Relaxed structures from a DFT study of the reaction SiHCl3(g) → SiHCl2* + Cl* (dissociative adsorption) at the two atoms of one dimer (bare Ge and bare Ge) on otherwise H-covered Ge0.875Sn0.125(001)-2×1, strained to the lattice of Ge (−1.9%)

They can include metastable forms and reference structures, such as a clean host or a free molecule. Learned potentials proposed many of the starting structures, and made any amorphous part.

A slab (Cl3Ge99H47SiSn13), relaxed in r2SCAN+rVV10 with the first 64 atoms held:
163
Lattice="16.001 0 0 0 16.001 0 0 0 27.5" pbc="T T F"
H 14.001 0.708 6
H 14.001 3.292 6
H 14.001 4.708 6
H 14.001 7.292 6
H 2 0.843 6.119
H 6 0.843 6.119
H 10.001 0.843 6.119
H 2 3.157 6.119
H 6 3.157 6.119
H 10.001 3.157 6.119
H 2 4.844 6.119
H 6 4.844 6.119
H 10.001 4.844 6.119
H 2 7.157 6.119
H 6 7.157 6.119
H 10.001 7.157 6.119
H 2 8.844 6.119
H 6 8.844 6.119
H 10.001 8.844 6.119
H 14.001 8.844 6.119
H 2 11.157 6.119
H 6 11.157 6.119
H 10.001 11.157 6.119
H 14.001 11.157 6.119
H 2 12.844 6.119
H 6 12.844 6.119
H 10.001 12.844 6.119
H 14.001 12.844 6.119
H 2 15.158 6.119
H 6 15.158 6.119
H 10.001 15.158 6.119
H 14.001 15.158 6.119
Ge 2 2 7.136
Ge 6 2 7.136
Ge 10.001 2 7.136
Sn 14.001 2 7.136
Ge 2 6 7.136
Ge 6 6 7.136
Ge 10.001 6 7.136
Sn 14.001 6 7.136
Ge 2 10.001 7.136
Ge 6 10.001 7.136
Ge 10.001 10.001 7.136
Ge 14.001 10.001 7.136
Ge 2 14.001 7.136
Ge 6 14.001 7.136
Ge 10.001 14.001 7.136
Ge 14.001 14.001 7.136
Ge 0 2 8.596
Sn 4 2 8.596
Ge 8.001 2 8.596
Ge 12.001 2 8.596
Sn 0 6 8.596
Ge 4 6 8.596
Ge 8.001 6 8.596
Ge 12.001 6 8.596
Ge 0 10.001 8.596
Ge 4 10.001 8.596
Ge 8.001 10.001 8.596
Ge 12.001 10.001 8.596
Ge 0 14.001 8.596
Ge 4 14.001 8.596
Ge 8.001 14.001 8.596
Ge 12.001 14.001 8.596
Ge 8.003 0.003 10.034
Ge 12.022 0.001 10.033
Ge 7.879 4.009 9.99
Ge 12.089 3.994 9.99
Ge 3.999 7.997 10.01
Ge 11.963 8.007 9.979
Ge 4.026 12.004 9.999
Ge 7.997 12.007 9.997
Ge 12.04 11.995 10.029
Ge 15.986 11.999 10.018
Ge 15.937 15.998 10.02
Ge 15.998 3.898 10.116
Ge 3.994 4.098 10.112
Ge 0.09 8.106 10.072
Sn 7.96 7.99 10.198
Sn 4.038 15.903 10.278
Ge 2.009 12.006 11.386
Ge 10.013 11.998 11.377
Ge 10.016 15.978 11.395
Ge 13.998 3.858 11.528
Ge 1.985 4 11.468
Sn 9.996 4.021 11.477
Ge 2.049 8.029 11.452
Ge 14.018 12.034 11.538
Ge 6.023 12.078 11.473
Ge 1.823 15.982 11.537
Ge 13.984 15.991 11.542
Ge 5.969 4.026 11.568
Ge 5.827 7.927 11.642
Ge 10.137 8.036 11.556
Sn 14 8.105 11.567
Ge 6.173 15.988 11.711
Ge 1.935 2.008 12.849
Ge 1.956 6.012 12.825
Ge 2.023 10.036 12.821
Ge 1.946 13.958 12.84
Ge 10.01 13.98 12.754
Ge 10.002 1.882 12.888
Ge 10.079 10.062 12.852
Ge 5.935 2.036 13.035
Ge 10.041 6.112 13.008
Ge 14.004 14.004 12.994
Ge 13.965 1.943 13.063
Ge 5.917 5.965 13.102
Sn 6.04 10.05 13.148
Ge 14.035 10.153 13.148
Ge 6.063 13.962 13.087
Sn 14.006 5.889 13.18
Ge 3.859 2.042 14.334
Ge 3.898 13.921 14.334
Ge 11.908 13.985 14.293
Ge 0.059 2.027 14.4
Ge 11.883 1.95 14.42
Ge 3.83 6 14.371
Ge 0.148 10.028 14.397
Ge 11.957 10.079 14.448
Ge 8.176 13.924 14.368
Ge 0.055 13.972 14.381
Ge 0.205 5.988 14.522
Ge 8.283 9.942 14.518
Ge 3.813 10.034 14.486
Sn 8.027 1.964 14.603
Ge 11.875 5.937 14.652
Sn 8.034 6.218 14.686
Ge 10.955 8.048 15.456
Ge 3.273 4.003 15.643
Ge 0.793 3.963 15.729
Ge 0.784 8.036 15.693
Ge 3.255 7.994 15.666
Ge 0.707 12.02 15.696
Ge 3.191 12.025 15.706
Ge 8.821 11.999 15.672
Ge 11.294 12.069 15.682
Ge 11.312 15.917 15.66
Ge 0.584 15.992 15.657
Ge 11.239 3.896 15.802
Ge 8.821 15.792 15.786
Sn 3.252 15.98 15.802
Ge 8.777 4.039 15.957
Ge 8.609 8.257 16.324
H 15.923 15.979 17.046
H 3.881 3.969 17.054
H 3.812 7.958 17.099
H 0.289 8.078 17.142
H 0.149 11.998 17.13
H 3.751 12.099 17.136
H 8.278 12.058 17.11
H 11.895 12.149 17.094
H 11.919 15.836 17.072
H 11.897 3.827 17.191
H 0.27 3.957 17.176
H 8.365 15.588 17.241
H 8.369 3.969 17.438
H 3.864 15.984 17.41
H 11.703 8.164 17.578
Cl 14.018 9.784 18.033
Cl 13.935 6.44 18.054
Si 12.909 8.141 18.448
Cl 12.307 8.169 20.378

A slab (Cl3Ge99H47SiSn13), relaxed in r2SCAN+rVV10 with the first 64 atoms held:
163
Lattice="16.001 0 0 0 16.001 0 0 0 27.5" pbc="T T F"
H 14.001 0.708 6
H 14.001 3.292 6
H 14.001 4.708 6
H 14.001 7.292 6
H 2 0.843 6.119
H 6 0.843 6.119
H 10.001 0.843 6.119
H 2 3.157 6.119
H 6 3.157 6.119
H 10.001 3.157 6.119
H 2 4.844 6.119
H 6 4.844 6.119
H 10.001 4.844 6.119
H 2 7.157 6.119
H 6 7.157 6.119
H 10.001 7.157 6.119
H 2 8.844 6.119
H 6 8.844 6.119
H 10.001 8.844 6.119
H 14.001 8.844 6.119
H 2 11.157 6.119
H 6 11.157 6.119
H 10.001 11.157 6.119
H 14.001 11.157 6.119
H 2 12.844 6.119
H 6 12.844 6.119
H 10.001 12.844 6.119
H 14.001 12.844 6.119
H 2 15.158 6.119
H 6 15.158 6.119
H 10.001 15.158 6.119
H 14.001 15.158 6.119
Ge 2 2 7.136
Ge 6 2 7.136
Ge 10.001 2 7.136
Sn 14.001 2 7.136
Ge 2 6 7.136
Ge 6 6 7.136
Ge 10.001 6 7.136
Sn 14.001 6 7.136
Ge 2 10.001 7.136
Ge 6 10.001 7.136
Ge 10.001 10.001 7.136
Ge 14.001 10.001 7.136
Ge 2 14.001 7.136
Ge 6 14.001 7.136
Ge 10.001 14.001 7.136
Ge 14.001 14.001 7.136
Ge 0 2 8.596
Sn 4 2 8.596
Ge 8.001 2 8.596
Ge 12.001 2 8.596
Sn 0 6 8.596
Ge 4 6 8.596
Ge 8.001 6 8.596
Ge 12.001 6 8.596
Ge 0 10.001 8.596
Ge 4 10.001 8.596
Ge 8.001 10.001 8.596
Ge 12.001 10.001 8.596
Ge 0 14.001 8.596
Ge 4 14.001 8.596
Ge 8.001 14.001 8.596
Ge 12.001 14.001 8.596
Ge 8.003 0.004 10.033
Ge 12.022 0.001 10.033
Ge 7.877 4.009 9.991
Ge 12.088 3.993 9.988
Ge 4 7.997 10.011
Ge 11.963 8.008 9.979
Ge 4.027 12.003 10.002
Ge 7.995 12.006 9.998
Ge 12.039 11.995 10.029
Ge 15.987 11.999 10.018
Ge 15.938 15.998 10.019
Ge -0.001 3.898 10.115
Ge 3.997 4.098 10.113
Ge 0.09 8.107 10.072
Sn 7.96 7.99 10.199
Sn 4.04 15.903 10.277
Ge 2.008 12.003 11.389
Ge 10.011 11.999 11.377
Ge 10.015 15.981 11.393
Ge 13.998 3.853 11.521
Ge 1.988 3.999 11.467
Sn 9.996 4.019 11.474
Ge 2.049 8.03 11.452
Ge 14.018 12.036 11.535
Ge 6.022 12.072 11.481
Ge 1.824 15.982 11.535
Ge 13.985 15.992 11.539
Ge 5.968 4.029 11.574
Ge 5.827 7.929 11.646
Ge 10.137 8.039 11.558
Sn 14 8.109 11.566
Ge 6.174 15.989 11.711
Ge 10.006 13.983 12.75
Ge 1.936 2.007 12.848
Ge 1.961 6.012 12.821
Ge 2.018 10.032 12.828
Ge 1.947 13.958 12.838
Ge 10.004 1.883 12.889
Ge 10.075 10.065 12.855
Ge 5.936 2.036 13.037
Ge 10.036 6.11 13.003
Ge 14.005 14.005 12.99
Ge 13.966 1.943 13.061
Ge 5.916 5.97 13.112
Ge 14.034 10.158 13.147
Ge 6.064 13.963 13.087
Sn 14.004 5.885 13.166
Sn 6.039 10.044 13.163
Ge 3.859 2.041 14.335
Ge 3.899 13.922 14.332
Ge 11.908 13.99 14.282
Ge 0.059 2.025 14.397
Ge 11.886 1.952 14.422
Ge 3.825 6.004 14.38
Ge 0.141 10.029 14.406
Ge 11.957 10.088 14.445
Ge 8.176 13.924 14.369
Ge 0.056 13.973 14.376
Ge 0.203 5.981 14.505
Ge 8.289 9.94 14.531
Ge 3.805 10.025 14.497
Sn 8.029 1.964 14.604
Ge 11.875 5.936 14.638
Sn 8.04 6.22 14.693
Ge 10.972 8.049 15.458
Ge 3.269 4.002 15.643
Ge 0.79 3.963 15.724
Ge 0.75 8.024 15.698
Ge 3.228 7.99 15.685
Ge 0.711 12.027 15.695
Ge 3.194 12.027 15.704
Ge 8.826 12.002 15.677
Ge 11.297 12.082 15.677
Ge 11.315 15.917 15.657
Ge 0.583 15.992 15.655
Ge 11.242 3.9 15.801
Ge 8.824 15.792 15.786
Sn 3.251 15.979 15.802
Ge 8.78 4.038 15.959
Ge 8.631 8.253 16.337
H 15.92 15.977 17.044
H 3.875 3.966 17.056
H 0.204 8.037 17.134
H 3.788 7.953 17.117
H 0.167 12.024 17.134
H 3.749 12.105 17.136
H 8.287 12.066 17.117
H 11.904 12.186 17.083
H 11.923 15.829 17.068
H 11.906 3.844 17.189
H 0.262 3.963 17.168
H 8.369 15.588 17.241
H 8.37 3.966 17.439
H 12.155 8.076 17.382
H 3.863 15.982 17.41
Cl 14.06 10.114 18.026
Si 12.561 8.868 18.575
Cl 10.963 9.926 19.217
Cl 13.196 7.582 20.002

A slab (Cl3Ge99H47SiSn13), relaxed in r2SCAN+rVV10 with the first 64 atoms held:
163
Lattice="16.001 0 0 0 16.001 0 0 0 27.5" pbc="T T F"
H 14.001 0.708 6
H 14.001 3.292 6
H 14.001 4.708 6
H 14.001 7.292 6
H 2 0.843 6.119
H 6 0.843 6.119
H 10.001 0.843 6.119
H 2 3.157 6.119
H 6 3.157 6.119
H 10.001 3.157 6.119
H 2 4.844 6.119
H 6 4.844 6.119
H 10.001 4.844 6.119
H 2 7.157 6.119
H 6 7.157 6.119
H 10.001 7.157 6.119
H 2 8.844 6.119
H 6 8.844 6.119
H 10.001 8.844 6.119
H 14.001 8.844 6.119
H 2 11.157 6.119
H 6 11.157 6.119
H 10.001 11.157 6.119
H 14.001 11.157 6.119
H 2 12.844 6.119
H 6 12.844 6.119
H 10.001 12.844 6.119
H 14.001 12.844 6.119
H 2 15.158 6.119
H 6 15.158 6.119
H 10.001 15.158 6.119
H 14.001 15.158 6.119
Ge 2 2 7.136
Ge 6 2 7.136
Ge 10.001 2 7.136
Sn 14.001 2 7.136
Ge 2 6 7.136
Ge 6 6 7.136
Ge 10.001 6 7.136
Sn 14.001 6 7.136
Ge 2 10.001 7.136
Ge 6 10.001 7.136
Ge 10.001 10.001 7.136
Ge 14.001 10.001 7.136
Ge 2 14.001 7.136
Ge 6 14.001 7.136
Ge 10.001 14.001 7.136
Ge 14.001 14.001 7.136
Ge 0 2 8.596
Sn 4 2 8.596
Ge 8.001 2 8.596
Ge 12.001 2 8.596
Sn 0 6 8.596
Ge 4 6 8.596
Ge 8.001 6 8.596
Ge 12.001 6 8.596
Ge 0 10.001 8.596
Ge 4 10.001 8.596
Ge 8.001 10.001 8.596
Ge 12.001 10.001 8.596
Ge 0 14.001 8.596
Ge 4 14.001 8.596
Ge 8.001 14.001 8.596
Ge 12.001 14.001 8.596
Ge 8.006 0.003 10.035
Ge 12.025 0.001 10.033
Ge 7.87 4.006 9.985
Ge 12.081 3.993 9.99
Ge 3.994 7.996 10.012
Ge 11.966 8.007 9.987
Ge 4.024 12.005 9.998
Ge 8.002 12.006 9.999
Ge 12.048 11.997 10.025
Ge 15.991 12 10.016
Ge 15.941 15.998 10.018
Ge 15.995 3.898 10.114
Ge 3.982 4.097 10.11
Ge 0.086 8.107 10.073
Sn 7.968 7.991 10.196
Sn 4.042 15.903 10.28
Ge 2.01 12.004 11.39
Ge 10.023 11.995 11.373
Ge 10.02 15.977 11.395
Ge 13.996 3.861 11.522
Ge 1.978 4.002 11.472
Sn 9.982 4.019 11.468
Ge 2.045 8.03 11.455
Ge 14.026 12.038 11.532
Ge 6.022 12.086 11.47
Ge 1.825 15.982 11.538
Ge 13.989 15.992 11.539
Ge 5.959 4.016 11.56
Ge 5.834 7.927 11.635
Ge 10.135 8.034 11.565
Sn 14.003 8.103 11.58
Ge 6.178 15.987 11.715
Ge 1.934 2.008 12.85
Ge 1.947 6.015 12.83
Ge 2.022 10.034 12.828
Ge 10.121 10.069 12.85
Ge 1.948 13.958 12.842
Ge 10.017 13.977 12.751
Ge 10.008 1.884 12.883
Ge 5.932 2.036 13.043
Ge 10.054 6.095 12.993
Ge 14.012 14.008 12.988
Ge 13.969 1.945 13.055
Ge 5.874 5.96 13.088
Sn 6.007 10.053 13.137
Ge 14.045 10.168 13.145
Ge 6.066 13.961 13.095
Sn 14.003 5.877 13.184
Ge 3.855 2.042 14.339
Ge 3.898 13.921 14.339
Ge 11.917 13.998 14.286
Ge 0.058 2.029 14.4
Ge 11.89 1.965 14.414
Ge 3.81 6.004 14.388
Ge 0.147 10.03 14.402
Ge 11.975 10.089 14.441
Ge 8.187 13.924 14.37
Ge 0.057 13.97 14.382
Ge 0.198 5.99 14.526
Ge 3.801 10.03 14.506
Ge 8.28 10.077 14.45
Sn 8.035 1.943 14.6
Sn 8.019 6.04 14.636
Ge 11.853 5.974 14.61
Ge 0.784 3.965 15.733
Ge 3.264 3.999 15.651
Ge 0.756 8.036 15.709
Ge 3.233 7.994 15.69
Ge 0.703 12.021 15.703
Ge 3.187 12.03 15.715
Ge 8.874 12.04 15.711
Ge 11.345 12.082 15.687
Ge 11.327 15.931 15.653
Ge 0.581 15.993 15.657
Ge 11.3 3.924 15.8
Ge 11.407 8.086 15.762
Ge 8.911 8.188 15.828
Ge 8.838 15.787 15.788
Sn 3.248 15.98 15.806
Ge 8.838 3.97 15.995
H 15.921 15.98 17.046
H 3.879 3.968 17.06
H 3.803 7.954 17.117
H 0.229 8.077 17.147
H 0.143 11.999 17.135
H 3.752 12.104 17.142
H 8.291 12.065 17.129
H 11.924 12.196 17.102
H 11.935 15.844 17.064
H 11.94 3.825 17.192
H 0.261 3.954 17.179
H 8.377 15.587 17.241
H 3.863 15.986 17.413
H 8.376 3.959 17.458
Si 12.481 8.152 17.883
Cl 8.264 8.501 17.902
Cl 13.75 9.775 17.94
Cl 13.626 6.448 18.07
H 11.616 8.231 19.076
